Relaxed structures from a DFT study of these cases:
- a Si dangling bond (backed by three N) with As in place of the Si near the interface of SiO2 on Si3N4
- a Si dangling bond (backed by three N) near the interface of SiO2 on Si3N4

They can include metastable forms and reference structures, such as a clean host or a free molecule. Learned potentials proposed many of the starting structures, and made any amorphous part.

A periodic cell (AsH10N81O75Si96, charge -2), relaxed in r2SCAN:
263
Lattice="11.3 0 0 0 11.3 0 0.0291 0.0511 25.4063" pbc="T T T"
O 6.326 10.125 0.141
N 1.817 6.454 0.349
Si 6.892 8.605 0.254
Si 3.234 9.714 0.316
O 10.53 10.566 0.303
O 9.011 5.901 0.369
N 10.737 7.841 0.424
Si 9.653 2.236 0.678
O 5.015 5.91 0.792
N 4.21 8.351 0.821
O 11.111 2.923 0.915
N 1.695 9.25 0.878
Si 1.179 1.989 1.044
Si 6.146 4.787 1.091
N 3.8 11.129 1.089
N 8.332 3.088 1.284
Si 3.499 3.808 1.319
Si 5.532 10.897 1.286
Si 10.028 6.6 1.425
N 6.289 1.029 1.602
O 2.588 2.506 1.646
N 5.11 3.496 1.717
N 9.279 0.844 1.798
N 6.653 7.943 1.835
Si 10.644 11.106 1.875
N 11.223 5.482 1.999
Si 1.546 6.108 1.972
Si 7.798 1.585 2.066
N 0.704 0.855 2.199
N 2.731 4.93 2.33
N 7.134 5.266 2.432
Si 5.056 8.396 2.392
Si 1.332 9.169 2.586
Si 5.54 2.14 2.725
Si 8.066 3.878 2.807
N 11.005 9.746 2.836
N 5.237 10.04 2.8
N 9.175 7.092 2.909
Si 3.785 11.003 2.897
Si 7.419 6.907 2.975
H 10.291 9.039 2.977
N 1.504 7.517 3.074
N 7.098 2.533 3.396
Si 11.004 4.593 3.466
H 3.637 6.887 3.498
N 2.42 10.154 3.513
N 4.338 1.245 3.634
N 0.903 3.393 3.731
N 9.514 3.825 3.738
N 4.436 7.466 3.703
Si 0.734 1.659 3.838
Si 2.413 4.208 3.856
H 9.756 1.857 4.122
N 10.483 1.225 4.422
N 11.19 5.974 4.636
Si 9.684 6.7 4.561
N 6.848 7.354 4.593
N 2.452 5.636 4.726
Si 1.378 6.89 4.738
N 1.996 1.108 4.894
N 3.47 3.491 4.986
Si 3.559 1.829 5.136
N 8.466 5.533 5.121
Si 1.931 10.68 5.117
H 7.389 2.472 5.219
Si 5.268 7.183 5.193
Si 9.051 3.993 5.476
N 0.361 10.363 5.646
Si 10.307 0.264 5.779
Si 7.81 6.82 5.948
N 9.285 7.76 5.858
N 8.061 2.699 5.955
Si 3.334 4.951 5.977
N 4.895 5.634 6.037
N 1.888 7.664 6.207
N 3.107 10.117 6.259
N 8.933 10.653 6.283
H 10.893 4.95 6.391
H 5.577 10.643 6.456
N 10.216 4.244 6.647
N 5.098 8.254 6.575
N 4.208 1.5 6.702
Si 3.38 8.488 6.818
Si 9.326 9.065 6.92
Si 4.316 11.101 7.03
N 10.788 0.811 7.275
N 2.296 5.107 7.363
N 7.022 6.531 7.417
Si 0.402 10.615 7.369
Si 5.814 5.233 7.47
Si 7.505 2.457 7.571
N 6.087 3.508 7.669
Si 1.838 6.733 7.749
N 7.745 9.142 7.797
Si 8.04 10.906 7.804
N 6.829 0.848 7.941
Si 6.36 8.118 7.908
N 10.802 9.258 7.923
Si 4.712 2.503 8.141
N 1.64 0.171 8.192
N 0.607 3.092 8.275
Si 10.273 3.74 8.259
N 3.188 7.63 8.315
Si 0.489 1.435 8.471
N 8.97 2.631 8.458
Si 1.968 4.006 8.653
N 4.257 10.83 8.749
N 3.296 3.046 8.901
N 4.916 5.502 8.878
N 0.583 6.902 8.902
Si 5.765 0.333 9.321
Si 0.308 8.563 9.268
N 8.909 11.2 9.258
Si 4.294 6.973 9.467
N 5.616 8.093 9.505
Si 2.614 10.939 9.49
N 10.197 4.839 9.556
H 5.267 4.929 9.639
Si 9.275 1.536 9.789
N 5.126 1.816 9.763
N 1.754 9.487 9.898
N 11.035 1.231 10.006
N 1.711 4.805 10.144
H 9.484 4.577 10.232
Si 0.202 5.714 10.258
N 6.57 10.501 10.259
Si 3.575 2.268 10.455
Si 8.343 10.277 10.574
N 2.413 0.972 10.705
N 10.907 8.717 10.796
Si 5.775 9.138 10.878
N 3.817 6.51 11.047
N 8.483 2.151 11.076
As 9.23 8.026 11.221
Si 0.58 0.864 11.416
Si 2.87 5.029 11.374
Si 1.118 9.187 11.483
N 3.649 3.486 11.727
N 11.195 6.155 11.818
N 4.358 9.225 11.909
O 6.861 8.805 12.096
N 8.613 10.926 12.181
Si 3.667 7.664 12.325
N 0.886 10.662 12.293
Si 8.948 1.335 12.406
N 1.972 8.028 12.459
N 10.749 1.588 12.625
O 2.272 5.46 12.834
O 5.571 4.812 12.915
Si 1.047 6.584 12.897
Si 7.373 10.104 13.021
N 5.984 11.164 13.05
N 9.394 8.408 13.072
H 9.999 9.214 13.187
Si 4.494 3.612 13.259
Si 4.534 10.297 13.319
O 3.182 11.163 13.564
O 7.992 1.646 13.743
O 5.371 2.343 13.669
N 4.617 7.112 13.751
Si 1.621 10.755 13.818
Si 5.976 6.04 13.884
O 7.411 6.842 13.897
Si 6.448 1.221 13.993
Si 0.077 1.902 14.128
O 1.189 3.076 14.179
Si 8.381 8.077 14.399
O 0.758 6.876 14.515
O 3.578 3.826 14.641
O 0.86 0.578 14.675
O 1.445 9.45 14.726
N 7.529 9.568 14.676
N 4.789 9.597 14.915
O 10.258 2.268 15.228
Si 4.459 7.965 15.236
O 6.16 5.229 15.3
Si 2.228 3.321 15.396
Si 1.464 8.01 15.429
O 6.292 0.599 15.514
Si 6.226 10.255 15.635
O 2.994 7.644 15.825
O 9.201 7.822 15.79
O 2.445 1.904 16.23
O 5.562 7.456 16.351
O 1.483 4.357 16.467
Si 6.32 6.05 16.67
Si 10.236 2.037 16.807
O 10.485 5.825 16.795
O 0.791 8.242 16.895
Si 9.316 6.891 17.102
O 8.757 1.539 17.174
O 7.828 6.237 17.241
Si 1.699 0.933 17.338
O 0.092 1.027 17.293
O 6.14 9.995 17.259
Si 0.169 4.694 17.388
O 1.974 10.607 17.466
O 10.521 3.409 17.594
O 5.54 5.181 17.758
Si 1.219 9.283 18.067
O 4.715 2.826 18.347
O 9.662 7.61 18.544
Si 7.989 1.796 18.556
O 7.311 3.27 18.611
Si 5.835 10.795 18.627
O 2.277 1.609 18.71
Si 5.836 3.941 18.72
O 11.115 9.772 18.735
O 4.383 0.192 18.775
O 6.839 0.726 18.757
O 0.564 5.155 18.885
Si 3.84 1.685 19.099
O 2.092 8.437 19.189
Si 9.983 8.894 19.491
O 9.071 1.496 19.719
O 8.565 9.619 19.768
O 6.031 9.859 19.952
O 5.739 4.626 20.181
O 3.84 6.583 20.185
Si 0.729 5.001 20.477
Si 2.508 7.493 20.456
O 3.938 2.16 20.644
O 1.831 3.833 20.698
O 1.321 6.461 20.924
Si 7.377 9.857 20.858
O 10.6 8.746 21.011
Si 4.837 5.632 21.065
Si 8.981 0.991 21.25
O 10.655 4.563 21.287
Si 3.128 3.272 21.483
O 7.674 11.332 21.518
O 10.247 0.058 21.626
O 2.899 8.455 21.717
O 8.969 2.412 22.038
O 3.973 4.578 21.956
O 5.794 6.55 21.969
O 7.289 8.712 22.009
Si 10.841 9.935 22.119
O 1.12 10.239 22.364
Si 10.054 3.557 22.453
O 2.667 2.469 22.784
Si 6.821 7.402 22.873
O 11.297 2.678 22.976
Si 2.198 9.19 22.965
O 8.098 6.474 23.27
O 10.14 9.419 23.479
Si 1.417 2.928 23.669
O 9.352 4.329 23.697
O 1.459 4.609 23.748
O 1.292 8.124 23.793
O 3.692 6.537 24.005
O 3.231 9.813 24.064
Si 8.343 5.359 24.441
N 6.127 7.774 24.395
Si 2.556 5.491 24.58
H 9.552 1.814 24.708
O 1.52 1.856 24.882
O 6.932 4.754 25.016
Si 4.719 7.155 25.14
Si 9.982 9.242 25.078
O 3.377 4.221 25.173
O 8.461 8.867 25.345
Si 1.094 7.971 25.389

A periodic cell (AsH10N81O75Si96), relaxed in HSE06:
263
Lattice="11.3 0 0 0 11.3 0 0.0291 0.0511 25.4063" pbc="T T T"
O 6.304 10.148 0.143
Si 6.867 8.629 0.245
Si 3.218 9.731 0.311
O 10.497 10.59 0.328
O 9.012 5.901 0.361
N 1.794 6.477 0.352
N 10.719 7.872 0.438
Si 9.633 2.257 0.699
O 5 5.923 0.791
N 4.195 8.37 0.815
N 1.679 9.271 0.881
O 11.082 2.954 0.952
Si 1.153 2.032 1.064
Si 6.132 4.8 1.082
N 3.779 11.147 1.093
N 8.3 3.1 1.297
Si 3.482 3.838 1.33
Si 5.51 10.913 1.288
Si 10.011 6.619 1.411
N 6.27 1.04 1.626
O 2.557 2.55 1.681
N 5.092 3.517 1.726
N 9.266 0.877 1.831
N 6.628 7.967 1.83
Si 10.623 11.133 1.886
N 11.206 5.514 2.008
Si 1.526 6.139 1.973
Si 7.777 1.602 2.081
N 0.68 0.888 2.216
N 2.717 4.969 2.34
N 7.114 5.286 2.429
Si 5.034 8.419 2.377
Si 1.305 9.198 2.577
Si 5.52 2.16 2.726
Si 8.036 3.898 2.806
N 5.205 10.058 2.804
N 9.15 7.111 2.897
H 10.274 9.06 2.944
N 10.985 9.777 2.855
Si 3.757 11.023 2.887
Si 7.395 6.926 2.953
N 1.475 7.548 3.081
N 7.076 2.551 3.416
Si 10.98 4.62 3.459
H 3.622 6.891 3.469
N 2.384 10.187 3.514
N 4.308 1.268 3.634
N 0.875 3.425 3.741
N 9.491 3.85 3.741
N 4.404 7.488 3.688
Si 0.709 1.694 3.829
Si 2.38 4.238 3.848
H 9.732 1.881 4.105
N 10.465 1.281 4.447
Si 9.653 6.718 4.532
N 11.16 5.998 4.645
N 6.822 7.379 4.577
N 2.413 5.664 4.731
Si 1.343 6.918 4.724
N 1.96 1.141 4.902
N 3.43 3.522 4.992
Si 3.524 1.859 5.105
N 8.434 5.556 5.11
Si 1.891 10.716 5.1
H 7.416 2.462 5.204
Si 5.241 7.203 5.157
Si 9.028 4.022 5.457
N 0.324 10.411 5.672
Si 10.281 0.307 5.778
N 9.26 7.779 5.842
Si 7.782 6.849 5.918
N 8.062 2.712 5.962
Si 3.309 4.985 5.957
N 4.868 5.661 6.016
N 1.859 7.693 6.211
N 3.068 10.139 6.24
N 8.917 10.68 6.272
H 10.846 5.004 6.363
H 5.548 10.662 6.435
N 5.06 8.27 6.551
N 4.176 1.529 6.683
N 10.173 4.305 6.652
Si 3.353 8.519 6.795
Si 9.289 9.083 6.889
Si 4.273 11.127 6.975
N 10.728 0.846 7.317
N 2.286 5.164 7.369
Si 5.791 5.269 7.43
N 6.999 6.553 7.392
Si 0.349 10.633 7.379
Si 7.468 2.488 7.552
N 6.063 3.541 7.651
Si 1.834 6.786 7.738
N 7.689 9.159 7.733
Si 7.975 10.893 7.744
Si 6.324 8.132 7.847
N 6.793 0.869 7.917
N 10.754 9.277 7.944
N 1.627 0.2 8.142
Si 4.679 2.542 8.086
Si 10.254 3.794 8.24
N 0.588 3.153 8.266
N 3.166 7.689 8.324
Si 0.532 1.49 8.409
N 8.93 2.713 8.504
Si 1.962 4.058 8.625
N 4.207 10.842 8.702
N 4.904 5.542 8.848
N 3.267 3.079 8.877
N 0.583 6.942 8.929
Si 5.658 0.368 9.234
N 8.874 11.159 9.182
Si 0.236 8.595 9.293
Si 4.299 7.015 9.438
Si 2.585 10.964 9.436
N 5.619 8.145 9.46
Si 9.41 1.453 9.575
N 10.216 4.868 9.579
H 5.277 4.984 9.606
N 5.094 1.856 9.709
N 1.679 9.542 9.869
N 11.088 1.264 9.966
H 9.419 4.739 10.184
N 1.718 4.826 10.154
Si 0.256 5.731 10.193
N 6.466 10.647 10.293
Si 3.563 2.295 10.414
N 2.405 0.992 10.666
Si 8.05 11.181 10.671
Si 5.873 9.136 10.839
N 10.901 8.677 10.887
N 8.443 1.576 10.972
N 3.862 6.495 11.029
Si 2.926 5.025 11.348
Si 0.65 0.856 11.368
Si 1.163 9.203 11.47
As 9.73 7.461 11.636
N 3.669 3.479 11.708
N 11.185 6.234 11.821
O 7.059 8.747 11.918
N 4.48 9.168 11.909
N 8.71 10.757 12.224
Si 3.764 7.637 12.313
N 0.945 10.674 12.271
N 2.041 8.022 12.404
Si 9.087 1.169 12.483
N 10.789 1.594 12.589
O 2.231 5.429 12.772
O 5.609 4.744 12.932
Si 1.143 6.627 12.925
Si 7.443 9.946 12.997
N 6.092 11.065 13.025
Si 4.53 3.541 13.249
N 9.638 8.149 13.331
Si 4.619 10.239 13.307
H 10.282 8.911 13.493
O 3.269 11.115 13.507
O 5.412 2.247 13.585
O 8.043 1.639 13.661
N 4.664 7.056 13.747
Si 1.707 10.747 13.788
Si 6.512 1.149 13.946
Si 6.02 5.972 13.906
O 7.466 6.769 13.88
Si 0.119 1.887 14.128
O 1.178 3.095 14.199
O 0.833 6.893 14.506
Si 8.422 7.955 14.52
O 0.943 0.579 14.611
O 3.598 3.738 14.607
N 7.576 9.452 14.645
O 1.509 9.435 14.677
N 4.857 9.549 14.89
O 10.252 2.149 15.191
Si 4.524 7.921 15.236
O 6.219 5.174 15.313
Si 2.244 3.3 15.416
Si 1.533 8.027 15.45
O 6.396 0.537 15.459
Si 6.29 10.199 15.624
O 3.053 7.635 15.814
O 9.116 7.775 15.963
O 2.423 1.887 16.247
O 5.635 7.402 16.325
O 1.534 4.378 16.452
Si 6.34 5.976 16.706
Si 10.246 1.99 16.791
O 10.507 5.807 16.831
O 0.833 8.246 16.88
O 8.759 1.55 17.166
Si 9.305 6.801 17.237
O 6.161 9.972 17.235
O 0.094 0.972 17.27
O 7.829 6.112 17.333
Si 1.699 0.905 17.372
Si 0.214 4.673 17.392
O 10.582 3.375 17.51
O 1.973 10.583 17.485
O 5.483 5.124 17.733
Si 1.226 9.258 18.097
O 4.696 2.797 18.385
Si 7.984 1.79 18.55
O 7.288 3.252 18.595
Si 5.845 10.774 18.614
O 6.848 0.702 18.707
O 2.276 1.575 18.731
Si 5.814 3.915 18.735
O 9.666 7.518 18.658
O 11.101 9.7 18.734
O 4.392 0.167 18.761
O 0.593 5.086 18.891
Si 3.839 1.645 19.135
O 2.103 8.408 19.191
Si 9.985 8.85 19.546
O 9.058 1.498 19.712
O 8.568 9.579 19.779
O 6.044 9.839 19.927
O 5.75 4.638 20.17
O 3.841 6.573 20.212
Si 0.742 4.97 20.492
Si 2.507 7.476 20.475
O 3.926 2.108 20.678
O 1.846 3.813 20.723
O 1.316 6.441 20.91
Si 7.375 9.844 20.857
Si 4.844 5.619 21.078
O 10.61 8.749 21.053
Si 8.973 0.99 21.244
O 10.658 4.546 21.281
Si 3.138 3.245 21.51
O 7.669 11.326 21.495
O 10.24 0.061 21.614
O 2.871 8.456 21.723
O 8.967 2.407 22.032
O 4.001 4.543 21.955
O 5.794 6.537 21.98
O 7.267 8.713 22.011
Si 10.839 9.958 22.141
O 1.115 10.263 22.374
Si 10.044 3.554 22.452
O 2.662 2.469 22.818
Si 6.81 7.406 22.877
O 11.287 2.691 22.996
Si 2.184 9.206 22.968
O 8.088 6.49 23.281
O 10.13 9.461 23.501
Si 1.407 2.948 23.681
O 9.327 4.333 23.681
O 1.452 4.626 23.751
O 1.272 8.148 23.799
O 3.674 6.549 24.015
O 3.216 9.827 24.066
Si 8.333 5.365 24.434
N 6.111 7.789 24.394
Si 2.538 5.509 24.588
H 9.543 1.83 24.731
O 1.498 1.897 24.911
O 6.926 4.766 25.021
Si 4.706 7.168 25.138
Si 9.958 9.271 25.091
O 3.35 4.241 25.189
Si 1.074 7.995 25.389
O 8.44 8.887 25.357

A periodic cell (AsH10N81O75Si96, charge -1, net moment 1 μB), relaxed in HSE06:
263
Lattice="11.3 0 0 0 11.3 0 0.0291 0.0511 25.4063" pbc="T T T"
O 6.31 10.143 0.147
Si 6.872 8.623 0.255
Si 3.224 9.726 0.32
O 10.505 10.585 0.322
O 9.018 5.904 0.363
N 1.799 6.474 0.362
N 10.724 7.866 0.442
Si 9.64 2.256 0.696
O 5.008 5.918 0.793
N 4.201 8.367 0.824
O 11.092 2.948 0.941
N 1.685 9.266 0.887
Si 1.163 2.026 1.058
Si 6.141 4.796 1.089
N 3.787 11.142 1.096
N 8.311 3.102 1.299
Si 3.488 3.835 1.333
Si 5.517 10.909 1.293
Si 10.014 6.616 1.424
N 6.276 1.039 1.621
O 2.567 2.542 1.673
N 5.099 3.513 1.725
N 9.269 0.871 1.815
N 6.632 7.96 1.837
Si 10.63 11.131 1.883
N 11.209 5.509 2.015
Si 1.53 6.133 1.984
Si 7.783 1.601 2.078
N 0.692 0.879 2.205
N 2.72 4.96 2.344
N 7.122 5.282 2.433
Si 5.041 8.416 2.391
Si 1.315 9.193 2.587
Si 5.526 2.155 2.728
Si 8.046 3.895 2.815
N 10.992 9.773 2.847
N 5.217 10.057 2.806
N 9.154 7.111 2.905
Si 3.767 11.021 2.896
Si 7.399 6.921 2.969
H 10.28 9.062 2.962
N 1.482 7.542 3.088
N 7.082 2.547 3.409
Si 10.985 4.618 3.472
H 3.614 6.906 3.487
N 2.4 10.177 3.518
N 4.317 1.266 3.637
N 0.879 3.416 3.739
N 4.409 7.487 3.7
Si 0.718 1.682 3.829
N 9.496 3.849 3.75
Si 2.385 4.229 3.856
H 9.746 1.889 4.118
N 10.469 1.254 4.418
Si 9.656 6.722 4.548
N 11.163 5.998 4.648
N 6.82 7.376 4.585
N 2.416 5.654 4.735
Si 1.35 6.911 4.737
N 1.971 1.127 4.896
N 3.436 3.513 4.994
Si 3.532 1.85 5.123
N 8.437 5.56 5.111
Si 1.904 10.703 5.112
H 7.398 2.49 5.205
Si 5.24 7.201 5.179
Si 9.031 4.028 5.474
N 0.334 10.379 5.653
Si 10.291 0.285 5.761
Si 7.782 6.848 5.931
N 9.257 7.782 5.852
N 8.05 2.729 5.956
Si 3.307 4.973 5.971
N 4.864 5.658 6.029
N 1.865 7.679 6.219
N 3.071 10.133 6.263
N 8.913 10.677 6.251
H 10.853 5.009 6.388
H 5.544 10.654 6.451
N 5.063 8.27 6.567
N 4.176 1.521 6.694
N 10.177 4.311 6.665
Si 3.354 8.511 6.818
Si 9.285 9.092 6.901
Si 4.28 11.123 7.012
N 10.752 0.832 7.268
N 2.272 5.134 7.372
Si 5.789 5.261 7.447
N 6.995 6.557 7.4
Si 0.361 10.633 7.366
Si 7.476 2.493 7.559
N 6.059 3.536 7.654
Si 1.829 6.76 7.746
Si 7.992 10.944 7.737
N 7.696 9.185 7.75
N 6.784 0.883 7.905
Si 6.33 8.14 7.873
N 10.754 9.281 7.941
Si 4.689 2.523 8.113
N 1.608 0.196 8.168
N 0.571 3.119 8.288
Si 10.241 3.774 8.255
N 3.163 7.659 8.331
Si 0.459 1.455 8.453
N 8.937 2.682 8.468
Si 1.946 4.02 8.636
N 4.219 10.849 8.732
N 3.272 3.067 8.892
N 4.896 5.516 8.86
N 0.564 6.926 8.917
N 8.868 11.256 9.183
Si 5.722 0.356 9.281
Si 0.245 8.59 9.284
Si 4.291 6.986 9.45
N 5.611 8.104 9.478
Si 2.584 10.968 9.453
N 10.178 4.864 9.589
H 5.268 4.951 9.614
N 5.099 1.838 9.733
Si 9.27 1.552 9.76
N 1.693 9.522 9.871
N 11.023 1.224 9.992
N 1.702 4.82 10.153
Si 0.227 5.717 10.19
N 6.524 10.547 10.239
H 9.551 4.485 10.296
Si 3.56 2.276 10.43
Si 8.281 10.336 10.47
N 2.393 0.986 10.681
Si 5.829 9.125 10.845
N 10.903 8.678 10.872
N 3.84 6.489 11.041
N 8.504 2.119 11.082
Si 0.6 0.855 11.386
Si 2.901 5.016 11.352
Si 1.161 9.2 11.47
As 9.696 7.483 11.601
N 3.659 3.481 11.715
N 11.16 6.239 11.812
N 4.436 9.176 11.91
O 6.997 8.787 11.986
N 8.684 10.839 12.104
Si 3.734 7.638 12.318
N 0.939 10.66 12.279
Si 9.006 1.27 12.375
N 2.018 8.014 12.416
N 10.787 1.554 12.608
O 2.199 5.422 12.774
O 5.592 4.784 12.92
Si 1.111 6.622 12.921
Si 7.425 10.07 12.959
N 6.037 11.119 13.012
Si 4.523 3.574 13.248
N 9.63 8.2 13.294
Si 4.596 10.255 13.305
H 10.224 9.012 13.397
O 3.246 11.122 13.534
O 5.418 2.307 13.619
O 8.046 1.553 13.706
N 4.641 7.07 13.751
Si 1.683 10.747 13.798
Si 6.014 6.006 13.891
O 7.444 6.829 13.88
Si 6.492 1.181 13.95
Si 0.102 1.865 14.123
O 1.179 3.069 14.189
O 0.818 6.884 14.513
Si 8.408 8.032 14.479
O 3.584 3.776 14.609
N 7.59 9.546 14.613
O 0.925 0.564 14.652
O 1.501 9.429 14.685
N 4.858 9.557 14.888
O 10.26 2.182 15.204
Si 4.511 7.936 15.237
O 6.228 5.199 15.295
Si 2.231 3.308 15.398
Si 1.52 8.022 15.446
O 6.334 0.571 15.468
Si 6.286 10.235 15.604
O 3.043 7.643 15.825
O 9.091 7.817 15.935
O 2.433 1.907 16.249
O 5.616 7.414 16.333
O 1.503 4.378 16.441
Si 6.34 5.995 16.688
Si 10.243 2.013 16.792
O 10.494 5.836 16.815
O 0.826 8.248 16.885
O 8.763 1.546 17.175
Si 9.293 6.84 17.201
O 6.178 9.988 17.224
O 0.097 1.012 17.295
O 7.825 6.142 17.323
Si 1.701 0.923 17.36
Si 0.188 4.691 17.376
O 10.541 3.405 17.524
O 1.968 10.598 17.477
O 5.498 5.124 17.718
Si 1.225 9.273 18.086
O 4.71 2.802 18.383
Si 7.991 1.793 18.555
O 7.3 3.258 18.607
O 9.657 7.551 18.631
Si 5.855 10.779 18.601
O 6.852 0.711 18.726
O 2.287 1.579 18.727
Si 5.827 3.924 18.725
O 11.105 9.721 18.736
O 4.401 0.171 18.756
O 0.58 5.106 18.878
Si 3.848 1.65 19.124
O 2.102 8.427 19.192
Si 9.986 8.866 19.534
O 9.063 1.499 19.722
O 8.572 9.599 19.785
O 6.047 9.843 19.92
O 5.753 4.655 20.159
O 3.842 6.589 20.205
Si 0.738 4.98 20.474
Si 2.505 7.488 20.467
O 3.929 2.117 20.669
O 1.843 3.823 20.706
O 1.317 6.448 20.9
Si 7.372 9.852 20.855
O 10.608 8.753 21.044
Si 4.845 5.631 21.067
Si 8.973 0.992 21.251
O 10.66 4.551 21.275
Si 3.135 3.255 21.492
O 7.665 11.332 21.504
O 10.236 0.06 21.63
O 2.868 8.458 21.726
O 3.998 4.554 21.939
O 8.971 2.411 22.038
O 5.793 6.543 21.98
O 7.264 8.717 22.01
Si 10.835 9.951 22.143
Si 10.048 3.562 22.45
O 1.111 10.257 22.384
O 2.663 2.481 22.804
Si 6.809 7.41 22.879
O 11.293 2.701 22.992
Si 2.183 9.202 22.976
O 8.088 6.493 23.282
O 10.128 9.444 23.501
Si 1.413 2.955 23.678
O 9.332 4.344 23.677
O 1.458 4.631 23.754
O 1.276 8.142 23.807
O 3.679 6.55 24.022
O 3.218 9.822 24.072
Si 8.338 5.37 24.438
N 6.114 7.789 24.399
Si 2.543 5.51 24.596
H 9.543 1.839 24.725
O 1.509 1.899 24.902
O 6.932 4.766 25.023
Si 4.712 7.166 25.147
Si 9.963 9.263 25.095
O 3.356 4.24 25.191
Si 1.079 7.991 25.4
O 8.444 8.882 25.362
